Relaxed structures from a DFT study of one Nb atom on free-standing pristine monolayer 1T-SnS2

They can include metastable forms and reference structures, such as a clean host or a free molecule. Learned potentials proposed many of the starting structures, and made any amorphous part.

A slab (NbS32Sn16, net moment 1 μB), relaxed in r2SCAN+rVV10:
49
Lattice="14.6204 0 0 -7.3102 12.6617 0 0 0 17" pbc="T T F"
S 1.027 2.706 6.697
S 11.748 2.681 6.668
S 6.366 12.002 6.669
S 4.579 2.626 6.799
S 8.206 2.643 6.798
S -0.89 5.823 6.819
S 2.735 5.822 6.799
S 6.409 5.812 6.79
S 10.033 5.825 6.805
S 8.232 8.945 6.805
S -2.735 8.975 6.815
S 0.905 8.964 6.81
S 4.563 8.954 6.798
S -4.541 12.147 6.819
S -0.924 12.132 6.81
S 2.747 12.139 6.819
Sn 13.692 1.577 7.659
Sn 2.793 1.584 8.273
Sn 6.395 1.579 8.272
Sn 9.999 1.587 8.266
Sn 0.939 4.796 8.273
Sn 4.58 4.756 8.266
Sn 8.212 4.757 8.268
Sn 11.853 4.789 8.272
Sn -4.563 7.919 8.281
Sn -0.915 7.929 8.29
Sn 2.736 7.918 8.272
Sn 6.396 7.902 8.268
Sn 4.545 11.034 8.266
Sn 8.245 11.039 8.272
Sn -2.73 11.074 8.29
Sn 0.9 11.073 8.287
S 8.199 0.545 9.748
S 2.718 3.683 9.728
S 6.406 3.69 9.735
S 10.037 3.67 9.732
S 4.569 6.871 9.735
S 8.219 6.858 9.738
S 2.742 9.996 9.748
S 6.367 10.027 9.732
S 4.598 0.529 9.755
S -2.755 6.895 9.758
S 0.928 6.886 9.755
S -4.545 9.997 9.758
S -0.925 10.02 9.764
S 1.123 0.445 9.942
S 11.645 0.394 9.941
S -0.883 3.921 9.942
Nb 13.693 1.578 10.332

A slab (NbS32Sn16, net moment 1 μB), relaxed in r2SCAN+rVV10:
49
Lattice="14.6204 0 0 -7.3102 12.6617 0 0 0 17" pbc="T T F"
S 4.631 2.677 6.21
S 8.151 2.679 6.204
S 6.394 5.724 6.204
S 2.723 5.814 6.311
S 10.066 5.814 6.316
S 0.949 8.991 6.344
S 4.535 9.021 6.348
S -0.915 12.117 6.312
S 2.768 12.083 6.349
S 0.841 2.649 6.351
S 11.936 2.641 6.355
S -0.916 5.762 6.351
S -2.78 8.991 6.35
S 8.254 9.02 6.353
S -4.597 12.07 6.35
S 6.395 12.136 6.444
Sn 9.928 1.655 7.632
Sn 6.395 7.776 7.634
Sn 2.852 1.649 7.651
Sn 6.391 1.573 7.735
Sn 4.556 4.752 7.734
Sn 8.23 4.754 7.736
Sn -0.914 1.629 7.848
Sn -2.744 4.765 7.821
Sn 0.912 4.763 7.819
Sn -4.557 7.907 7.821
Sn -0.915 7.915 7.822
Sn 2.726 7.906 7.812
Sn -6.358 11.059 7.846
Sn -2.731 11.073 7.819
Sn 0.898 11.073 7.813
Sn 4.531 11.059 7.843
S 4.614 0.537 9.237
S 8.195 0.547 9.225
S 2.77 3.731 9.237
S 6.394 3.694 9.176
S 10.018 3.712 9.229
S 4.569 6.826 9.224
S 8.223 6.824 9.229
S -0.918 3.728 9.318
S -2.788 6.834 9.3
S 0.956 6.837 9.295
S -4.542 10.006 9.317
S 2.711 10.008 9.309
S -0.914 10.075 9.295
S 0.81 0.469 9.532
S 11.979 0.469 9.53
S 6.396 10.14 9.526
Nb 6.394 12.132 10.796

A slab (NbS32Sn16, net moment 1 μB), relaxed in r2SCAN+rVV10:
49
Lattice="14.6204 0 0 -7.3102 12.6617 0 0 0 17" pbc="T T F"
S 8.252 2.699 6.209
S 11.77 2.699 6.207
S 10.01 5.747 6.207
S 0.934 2.664 6.349
S 4.46 2.672 6.346
S -0.938 5.835 6.315
S 2.702 5.785 6.349
S 6.342 5.836 6.314
S 0.839 9.012 6.349
S 4.567 9.013 6.347
S -0.978 12.091 6.346
S 2.703 12.138 6.314
S 6.385 12.102 6.349
S -2.748 9.041 6.35
S 8.151 9.043 6.35
S -4.608 12.157 6.438
Sn 6.47 1.671 7.645
Sn 13.548 1.674 7.637
Sn 10.012 7.799 7.639
Sn 10.01 1.595 7.735
Sn 8.175 4.774 7.736
Sn 11.847 4.775 7.736
Sn 2.702 1.65 7.84
Sn 0.875 4.786 7.817
Sn 4.53 4.785 7.817
Sn -0.94 7.928 7.818
Sn 2.702 7.936 7.823
Sn 6.344 7.929 7.816
Sn -2.741 11.079 7.84
Sn 0.887 11.094 7.818
Sn 4.517 11.094 7.816
Sn 8.148 11.08 7.843
S 8.227 0.559 9.234
S 11.81 0.567 9.228
S -0.983 3.735 9.23
S 6.386 3.748 9.234
S 10.011 3.715 9.177
S -2.778 6.845 9.231
S 8.184 6.847 9.229
S 2.7 3.748 9.312
S 0.831 6.855 9.297
S 4.572 6.857 9.295
S -0.926 10.029 9.313
S 6.329 10.03 9.312
S 2.703 10.096 9.296
S 0.977 0.493 9.525
S 4.43 0.492 9.523
S -4.607 10.164 9.526
Nb -4.605 12.159 10.794

A slab (NbS32Sn16, net moment 1 μB), relaxed in r2SCAN+rVV10:
49
Lattice="14.6204 0 0 -7.3102 12.6617 0 0 0 17" pbc="T T F"
S 0.811 2.73 6.668
S 4.668 2.73 6.667
S -4.57 12.002 6.695
S 8.248 2.643 6.803
S 11.851 2.642 6.802
S -0.927 5.816 6.795
S 2.738 5.796 6.818
S 6.406 5.816 6.797
S 10.049 5.788 6.788
S -2.727 8.965 6.796
S 0.91 8.978 6.808
S 4.568 8.979 6.809
S 8.204 8.965 6.797
S -0.913 12.103 6.817
S 2.739 12.126 6.814
S 6.389 12.103 6.817
Sn 2.74 1.598 7.66
Sn 6.441 1.584 8.27
Sn 10.049 1.574 8.28
Sn 13.658 1.584 8.269
Sn 0.883 4.792 8.264
Sn 4.595 4.791 8.265
Sn 8.234 4.754 8.266
Sn 11.865 4.754 8.265
Sn -0.911 7.916 8.269
Sn 2.739 7.928 8.285
Sn 6.39 7.916 8.271
Sn 10.05 7.9 8.263
Sn -2.717 11.033 8.27
Sn 8.195 11.033 8.271
Sn 0.923 11.072 8.289
Sn 4.555 11.072 8.289
S -0.9 3.717 9.73
S 6.38 3.717 9.731
S 10.049 3.697 9.736
S -2.734 6.852 9.732
S 0.885 6.871 9.746
S 4.593 6.871 9.747
S 8.213 6.851 9.733
S -4.57 10.049 9.726
S 8.258 0.521 9.757
S 11.84 0.52 9.757
S -0.902 9.997 9.752
S 2.74 10.035 9.763
S 6.379 9.997 9.753
S 0.734 0.389 9.938
S 4.747 0.386 9.94
S 2.738 3.961 9.938
Nb 2.74 1.595 10.333

A slab (NbS32Sn16, net moment 3 μB), relaxed in r2SCAN+rVV10:
49
Lattice="14.6204 0 0 -7.3102 12.6617 0 0 0 17" pbc="T T F"
Sn 2.676 1.556 6.247
S 8.231 2.614 7.74
S 6.376 5.821 7.74
S 10.062 5.81 7.742
S 11.884 2.626 7.771
S -0.918 5.828 7.769
S 2.766 5.856 7.758
S -2.721 8.956 7.765
S 0.918 8.971 7.771
S 4.572 8.98 7.774
S 8.214 8.983 7.767
S -0.85 12.125 7.753
S 2.752 12.134 7.775
S 6.414 12.143 7.801
S 1.022 2.579 7.943
S 4.444 2.567 7.884
S -4.569 12.263 7.936
Sn 6.468 1.538 9.238
Sn 10.05 1.583 9.229
Sn 8.216 4.746 9.2
Sn 4.564 4.832 9.24
Sn 11.869 4.755 9.227
Sn -0.913 7.917 9.238
Sn 2.743 7.941 9.243
Sn 6.394 7.914 9.227
Sn 10.051 7.908 9.224
Sn 0.938 11.068 9.242
Sn 13.628 1.563 9.31
Sn 0.899 4.846 9.293
Sn -2.664 11.024 9.283
Sn 8.165 11.026 9.303
Sn 4.559 11.075 9.258
Nb 2.729 1.58 9.655
S 4.578 0.541 10.705
S 8.261 0.52 10.718
S 11.828 0.528 10.746
S -0.963 3.691 10.715
S 2.757 3.7 10.711
S 6.363 3.68 10.653
S 10.038 3.693 10.675
S -2.746 6.86 10.692
S 0.899 6.93 10.741
S 4.581 6.894 10.718
S 8.216 6.851 10.673
S -4.601 9.996 10.708
S -0.861 9.981 10.738
S 2.736 10.023 10.725
S 6.372 9.984 10.743
S 0.898 0.518 10.753

A slab (NbS32Sn16, net moment 3 μB), relaxed in r2SCAN+rVV10:
49
Lattice="14.6204 0 0 -7.3102 12.6617 0 0 0 17" pbc="T T F"
Sn 3.524 1.326 5.93
S 1.224 2.284 6.472
S -4.441 11.884 7.349
S 4.891 2.863 7.441
S 6.475 11.858 7.426
S -0.883 12.099 7.698
S 2.714 12.202 7.734
S 8.202 2.673 7.803
S 11.677 2.86 7.753
S 2.618 5.894 7.81
S 0.893 8.983 7.833
Nb 0.944 0.504 7.899
S -0.919 5.799 7.936
S 6.357 5.893 7.88
S 9.981 5.915 7.923
S 4.622 8.922 7.864
S -2.803 8.955 7.952
S 8.223 9.126 8.21
Sn 6.308 1.572 9.163
Sn 9.972 1.632 9.244
Sn 13.509 1.896 9.188
Sn 4.39 4.671 9.192
Sn 0.92 11.135 9.227
Sn 4.538 11.14 9.203
Sn 8.113 4.743 9.339
Sn 2.741 7.978 9.291
Sn -2.672 11.171 9.29
Sn 11.769 4.826 9.365
Sn -0.93 7.989 9.356
Sn 0.89 4.971 9.519
Sn 6.305 7.833 9.466
Sn 10.047 7.873 9.509
Sn 8.205 10.693 10.113
S 1.265 0.354 10.318
S 2.543 3.46 10.356
S 4.552 0.58 10.55
S 11.918 0.651 10.639
S 8.21 0.557 10.682
S 6.222 3.655 10.677
S 2.736 10.115 10.71
S 9.966 3.703 10.79
S -0.995 3.784 10.824
S 4.43 6.76 10.781
S -0.874 10.092 10.757
S -2.716 6.844 10.884
S 8.147 6.811 10.914
S 0.902 7.027 10.88
S -4.347 9.921 11.062
S 6.16 9.922 11.07

A slab (NbS32Sn16, net moment 3 μB), relaxed in r2SCAN+rVV10:
49
Lattice="14.6204 0 0 -7.3102 12.6617 0 0 0 17" pbc="T T F"
S 0.917 2.093 5.957
Nb 0.912 0.782 7.652
S -4.619 11.863 7.765
S 6.441 11.865 7.764
S 4.621 2.733 7.992
S 8.222 2.669 7.982
S 11.821 2.734 7.993
S -0.95 5.837 8.02
S 2.772 5.838 8.018
S 6.4 5.836 8.026
S 10.044 5.836 8.028
S -2.737 8.97 8.019
S 0.912 8.984 8.015
S 4.561 8.971 8.018
S -0.92 12.161 7.974
S 2.745 12.162 7.975
S 8.222 8.954 8.078
Sn 6.397 1.635 9.419
Sn 10.047 1.635 9.421
Sn 0.912 11.115 9.439
Sn 4.589 4.778 9.479
Sn 8.222 4.764 9.507
Sn 11.855 4.777 9.482
Sn -0.924 7.943 9.48
Sn 2.748 7.943 9.478
Sn 6.387 7.887 9.515
Sn 10.057 7.887 9.516
Sn -2.712 11.08 9.46
Sn 4.536 11.081 9.46
Sn -0.9 1.757 9.561
Sn 2.724 1.756 9.562
Sn 0.911 4.87 9.579
Sn 8.223 10.949 9.631
S 4.51 0.56 10.844
S 11.935 0.561 10.844
S 8.223 0.556 10.893
S -0.9 10.069 10.935
S 2.725 10.069 10.934
S 0.913 0.322 11.029
S -0.967 3.741 11.043
S 2.79 3.74 11.042
S 6.389 3.703 10.954
S 10.054 3.703 10.956
S -2.725 6.865 10.967
S 0.913 6.944 10.986
S 4.549 6.865 10.966
S 8.221 6.862 10.995
S -4.509 9.987 10.972
S 6.333 9.987 10.972

A slab (NbS32Sn16, net moment 3 μB), relaxed in r2SCAN+rVV10:
49
Lattice="14.6204 0 0 -7.3102 12.6617 0 0 0 17" pbc="T T F"
S -4.216 12.201 5.847
S 8.105 8.519 6.107
S 0.882 2.907 6.463
S -2.755 9.03 6.516
S -0.77 12.198 6.511
S 6.367 5.707 6.635
S 10.07 5.668 6.614
S -0.968 5.878 6.63
S 2.756 5.852 6.606
S 0.903 8.999 6.61
S 4.543 8.978 6.631
Sn -6.005 10.807 6.559
S 6.576 12.033 6.65
S 4.461 2.592 6.68
S 8.291 2.613 6.667
S 11.945 2.601 6.726
S 2.844 12.125 6.695
Sn -2.726 11.209 7.759
Sn 0.921 4.857 8.049
Sn 10.017 7.823 7.963
Sn 6.373 7.866 8.036
Sn 2.538 1.521 8.129
Sn 6.39 1.593 8.065
Sn -0.727 1.893 8.084
Sn 4.521 4.7 8.113
Sn 8.21 4.695 8.118
Sn 2.708 7.905 8.1
Sn -0.958 7.971 8.075
Sn 0.901 11.079 8.088
Sn 10.123 1.556 8.171
Sn -2.741 4.806 8.164
Sn 4.503 10.947 8.21
S -5.155 10.632 8.882
Nb 7.517 12.258 9.313
S 4.588 0.429 9.431
S -1.075 10.103 9.441
S 4.571 6.848 9.543
S 8.17 6.836 9.512
S 8.276 0.508 9.571
S 2.668 3.7 9.554
S 6.388 3.654 9.574
S 10.078 3.675 9.614
S -0.905 3.875 9.619
S -2.771 6.933 9.573
S 0.875 6.903 9.553
S 2.629 9.978 9.607
S 6.347 9.971 9.584
S 12.147 0.261 9.659
S 0.808 0.52 11.153

A slab (NbS32Sn16, net moment 3 μB), relaxed in r2SCAN+rVV10:
49
Lattice="14.6204 0 0 -7.3102 12.6617 0 0 0 17" pbc="T T F"
Sn -6.337 11.046 6.247
S 8.21 2.645 7.746
S 11.894 2.657 7.743
S 2.731 12.111 7.742
S 0.886 2.695 7.76
S 4.569 2.664 7.772
S -0.921 5.814 7.778
S 2.734 5.807 7.776
S 6.373 5.79 7.77
S 10.057 5.816 7.771
S -2.762 8.98 7.802
S 0.9 8.968 7.778
S 4.504 8.962 7.758
S -0.922 12.123 7.772
S 8.219 9.096 7.94
S -4.682 12.075 7.942
S 6.517 12.064 7.884
Sn 6.401 1.59 9.23
Sn 10.055 1.58 9.203
Sn -0.913 1.668 9.242
Sn -2.743 4.75 9.231
Sn 8.22 4.741 9.229
Sn 0.908 4.777 9.247
Sn 4.563 4.751 9.243
Sn 2.713 7.904 9.246
Sn 4.495 11.035 9.24
Sn 0.912 11.079 9.231
Sn 2.75 1.68 9.292
Sn -4.515 7.86 9.306
Sn -0.908 7.91 9.261
Sn 6.316 7.857 9.289
Sn -2.668 11.059 9.308
Nb -6.389 11.074 9.655
S 0.894 0.532 10.711
S 4.611 0.521 10.715
S 8.233 0.528 10.678
S 11.908 0.511 10.656
S -0.929 3.729 10.722
S 6.396 3.694 10.696
S 10.055 3.686 10.677
S 2.751 3.764 10.744
S -2.721 6.819 10.746
S 4.512 6.815 10.743
S 8.251 6.827 10.713
S 0.915 6.858 10.729
S -0.869 10.026 10.747
S 2.702 10.018 10.721
S 6.382 10.037 10.709
S -4.556 10.016 10.753

A slab (NbS32Sn16, net moment 3 μB), relaxed in r2SCAN+rVV10:
49
Lattice="14.6204 0 0 -7.3102 12.6617 0 0 0 17" pbc="T T F"
S 0.914 3 6.737
S -4.677 11.773 7.112
S 6.502 11.774 7.11
S -0.987 5.871 7.201
S 2.812 5.871 7.202
S 0.912 9.011 7.226
S 4.695 2.712 7.28
S 8.221 2.657 7.288
S 11.747 2.713 7.275
S 6.414 5.796 7.276
S 10.03 5.796 7.275
S 8.222 8.829 7.317
S -2.761 8.957 7.256
S 4.585 8.956 7.255
S -0.915 12.176 7.265
S 2.737 12.176 7.263
Nb 0.913 0.819 7.475
Sn 0.912 4.83 8.558
Sn 4.601 4.8 8.724
Sn 11.843 4.8 8.722
Sn -0.92 7.952 8.686
Sn 2.744 7.953 8.686
Sn -2.753 11.077 8.703
Sn 0.912 11.098 8.7
Sn 4.577 11.077 8.699
Sn 6.444 1.61 8.756
Sn 10 1.61 8.753
Sn 8.222 4.748 8.797
Sn 6.368 7.843 8.773
Sn 10.076 7.844 8.774
Sn 2.983 1.768 8.921
Sn 13.46 1.769 8.913
Sn 8.222 10.755 8.891
S 0.91 0.226 10.076
S 0.912 6.875 10.111
S 4.625 0.525 10.248
S 8.223 0.523 10.221
S 11.821 0.525 10.243
S 6.38 3.709 10.243
S 10.065 3.709 10.241
S -0.881 3.846 10.194
S 2.704 3.847 10.198
S -2.708 6.844 10.213
S 4.532 6.844 10.214
S -0.913 10.051 10.169
S 2.738 10.052 10.168
S 8.222 6.825 10.261
S -4.501 9.905 10.263
S 6.324 9.906 10.262

A slab (NbS32Sn16, net moment 3 μB), relaxed in r2SCAN+rVV10:
49
Lattice="14.6204 0 0 -7.3102 12.6617 0 0 0 17" pbc="T T F"
S -0.753 1.912 5.281
Nb -0.878 1.587 7.412
S 6.135 11.932 7.62
S 11.724 2.713 8.046
S 1.179 2.656 8.106
S 8.404 8.795 8.092
S 4.623 8.867 8.125
S 2.82 5.712 8.249
S 6.487 5.694 8.199
S 2.711 12.064 8.228
S 8.268 2.535 8.292
S -0.805 5.733 8.281
S 10.17 5.743 8.253
S 0.973 8.913 8.307
S 4.673 2.5 8.363
S -2.597 9.005 8.388
S -0.957 11.998 8.454
Sn -6.143 11.124 9.383
Sn 4.655 11.012 9.539
Sn 6.528 7.88 9.556
Sn 10.098 1.498 9.73
Sn -2.656 4.723 9.748
Sn 4.684 4.673 9.707
Sn 8.308 4.694 9.702
Sn 2.868 7.831 9.685
Sn -4.479 7.864 9.695
Sn 6.464 1.524 9.83
Sn 1.02 4.685 9.753
Sn -0.786 7.801 9.783
Sn 1.041 10.993 9.804
Sn 2.783 1.466 10.041
Sn -2.451 10.884 10.16
Sn -0.741 1.447 10.374
S 6.611 10.101 10.869
S 4.742 6.841 11.107
S 8.297 6.833 11.127
S 2.946 9.942 11.137
S 11.802 0.331 11.239
S 8.318 0.459 11.248
S 10.138 3.628 11.166
S 2.862 3.695 11.241
S 6.509 3.677 11.228
S -2.667 6.809 11.211
S 1.06 6.768 11.209
S -4.498 9.976 11.184
S -0.852 3.788 11.299
S 4.72 0.407 11.413
S -0.644 9.842 11.422
S 1.073 0.562 11.719
